Relaxed structures: F-43m CdTe(110) on Fm-3m Li3Sb(110)

1 cell of CdTe(110) on 1 of Li3Sb(110), with [1-10] along [1-10]; the film is strained by +0.0% and +0.0% in the plane and +0.2% along its normal. The learned potential PET-MAD placed the film on the substrate, for up to three pairs of terminations. DFT then relaxed up to 6 Å on each side of the interface, with the rest of the substrate held and the rest of the film rigid, and the same atoms of each slab alone.

The interface (10 Cd, 30 Li, 10 Sb and 10 Te atoms), relaxed in r2SCAN+rVV10:
60
Lattice="4.6144 0 0 0 6.5257 0 0 0 57.6" pbc="T T F"
Sb 2.312 0.004 6.845
Li 0.006 1.407 6.785
Li 0.006 5.12 6.792
Li 2.314 3.261 7.114
Sb 0.001 3.265 9.018
Li 4.611 0 9.127
Li 2.308 1.572 9.145
Li 2.308 4.956 9.144
Sb 2.307 0 11.41
Li 0 1.631 11.41
Li 2.307 3.263 11.41
Li 0 4.894 11.41
Li 0 0 13.718
Li 2.307 1.631 13.718
Sb 0 3.263 13.718
Li 2.307 4.894 13.718
Sb 2.307 0 16.025
Li 0 1.631 16.025
Li 2.307 3.263 16.025
Li 0 4.894 16.025
Li 0 0 18.332
Li 2.307 1.631 18.332
Sb 0 3.263 18.332
Li 2.307 4.894 18.332
Sb 2.307 0 20.639
Li 0 1.631 20.639
Li 2.307 3.263 20.639
Li 0 4.894 20.639
Li 0 0 22.946
Li 2.307 1.631 22.946
Sb 0 3.263 22.946
Li 2.307 4.894 22.946
Li 2.3 3.309 25.242
Li 4.607 4.944 25.186
Li 4.606 1.588 25.257
Sb 2.299 6.5 25.285
Sb 4.596 3.328 27.403
Li 2.289 1.745 27.501
Li 2.288 4.776 27.718
Li 4.594 6.321 27.675
Te 2.282 0.13 29.804
Cd 4.59 1.985 29.839
Te 4.582 3.473 32.206
Cd 2.274 5.099 32.177
Te 2.273 0.192 34.489
Cd 4.58 1.824 34.489
Te 4.58 3.455 36.802
Cd 2.273 5.086 36.802
Te 2.273 0.192 39.115
Cd 4.58 1.824 39.115
Te 4.58 3.455 41.427
Cd 2.273 5.086 41.427
Te 2.273 0.192 43.74
Cd 4.58 1.824 43.74
Te 4.58 3.455 46.053
Cd 2.273 5.086 46.053
Te 2.271 0.244 48.317
Cd 4.58 1.893 48.445
Cd 2.273 4.617 50.063
Te 4.58 3.304 50.867

The strained slab of F-43m CdTe(110) alone (10 Cd and 10 Te atoms), relaxed in r2SCAN+rVV10:
20
Lattice="4.6144 0 0 0 6.5257 0 0 0 34.56" pbc="T T F"
Te 2.263 0.045 6.684
Cd 4.57 1.358 7.488
Cd 2.262 5.16 9.106
Te 4.568 3.51 9.235
Te 2.263 0.196 11.498
Cd 4.57 1.827 11.498
Te 4.57 3.458 13.811
Cd 2.263 5.09 13.811
Te 2.263 0.196 16.124
Cd 4.57 1.827 16.124
Te 4.57 3.458 18.437
Cd 2.263 5.09 18.437
Te 2.263 0.196 20.75
Cd 4.57 1.827 20.75
Te 4.57 3.458 23.062
Cd 2.263 5.09 23.062
Te 2.262 0.247 25.326
Cd 4.57 1.896 25.454
Cd 2.263 4.621 27.072
Te 4.571 3.308 27.876
